Relaxed surfaces of CuGa5Ti2 (P4/mmm)

Miller indices refer to the conventional cell with roughly a = 5.5 Å, c = 3.9 Å. A slab's termination, or an adsorbate's site, needn't be the most stable one. Unless it was free, the lattice is the bulk crystal's, which may come from another functional.

A (201) slab (4 Cu, 20 Ga and 8 Ti atoms), relaxed in RPBE:
32
Lattice="5.6611 0 0 0 9.6397 0 0 0 21.6693" pbc="T T F"
Ga 1.379 0.785 7.094
Ga 4.282 0.785 7.094
Ga 2.831 7.928 7.09
Ga 1.374 5.48 7.198
Ga 4.287 5.48 7.198
Cu 0 3.119 7.386
Ti 0 7.966 7.448
Ti 2.831 3.114 7.58
Ga 2.831 1.426 9.618
Ga 1.355 3.985 9.63
Ga 4.306 3.985 9.63
Cu 0 6.311 9.604
Ga 1.38 8.669 9.647
Ga 4.281 8.669 9.647
Ti 0 1.504 9.738
Ti 2.831 6.312 9.822
Ti 2.831 9.476 11.848
Ti 0 4.645 11.931
Ga 1.355 2.163 12.039
Ga 4.306 2.163 12.039
Ga 1.38 7.119 12.022
Ga 4.281 7.119 12.022
Ga 2.831 4.722 12.051
Cu 0 9.477 12.065
Ti 2.831 3.034 14.089
Ti 0 7.822 14.221
Cu 0 3.029 14.283
Ga 1.374 0.668 14.471
Ga 4.287 0.668 14.471
Ga 1.379 5.363 14.575
Ga 4.282 5.363 14.575
Ga 2.831 7.86 14.579

A (201) slab with H added as an adsorbate (4 Cu, 20 Ga, 1 H and 8 Ti atoms), relaxed in RPBE with the first 16 atoms held:
33
Lattice="5.6611 0 0 0 9.6397 0 0 0 21.6693" pbc="T T F"
Ga 1.379 0.785 5.844
Ga 4.282 0.785 5.844
Ga 2.831 7.928 5.84
Ga 1.374 5.48 5.948
Ga 4.287 5.48 5.948
Cu 0 3.119 6.136
Ti 0 7.966 6.198
Ti 2.831 3.114 6.33
Ga 2.831 1.426 8.368
Ga 1.355 3.985 8.38
Ga 4.306 3.985 8.38
Cu 0 6.311 8.354
Ga 1.38 8.669 8.397
Ga 4.281 8.669 8.397
Ti 0 1.504 8.488
Ti 2.831 6.312 8.572
Ti 2.827 9.496 10.612
Ti 0.022 4.653 10.681
Ga 1.343 2.174 10.768
Ga 4.31 2.173 10.793
Ga 2.849 4.713 10.801
Ga 1.383 7.126 10.76
Ga 4.284 7.116 10.764
Cu 5.647 9.477 10.794
Ti 2.803 2.996 12.847
Ti 0.002 7.818 12.963
Cu 5.619 3.089 13.079
Ga 1.422 0.499 13.169
Ga 4.298 0.653 13.228
Ga 4.276 5.337 13.336
Ga 1.387 5.399 13.279
Ga 2.894 7.803 13.365
H 1.289 2.356 13.882

A (201) slab with H added as an adsorbate (4 Cu, 20 Ga, 1 H and 8 Ti atoms), relaxed in RPBE with the first 16 atoms held:
33
Lattice="5.6611 0 0 0 9.6397 0 0 0 21.6693" pbc="T T F"
Ga 1.379 0.785 5.844
Ga 4.282 0.785 5.844
Ga 2.831 7.928 5.84
Ga 1.374 5.48 5.948
Ga 4.287 5.48 5.948
Cu 0 3.119 6.136
Ti 0 7.966 6.198
Ti 2.831 3.114 6.33
Ga 2.831 1.426 8.368
Ga 1.355 3.985 8.38
Ga 4.306 3.985 8.38
Cu 0 6.311 8.354
Ga 1.38 8.669 8.397
Ga 4.281 8.669 8.397
Ti 0 1.504 8.488
Ti 2.831 6.312 8.572
Ti 2.82 9.495 10.589
Ti 0.003 4.671 10.722
Ga 1.35 7.138 10.741
Ga 1.345 2.164 10.782
Ga 4.314 2.17 10.783
Ga 2.822 4.695 10.753
Ga 4.246 7.116 10.789
Cu 5.635 9.469 10.797
Ti 2.837 2.992 12.823
Ti 5.625 7.773 12.992
Cu 0.028 2.992 13.068
Ga 4.286 0.641 13.219
Ga 1.339 0.682 13.228
Ga 1.519 5.351 13.229
Ga 4.327 5.167 13.279
Ga 2.739 7.964 13.261
H 4.774 6.56 14.214
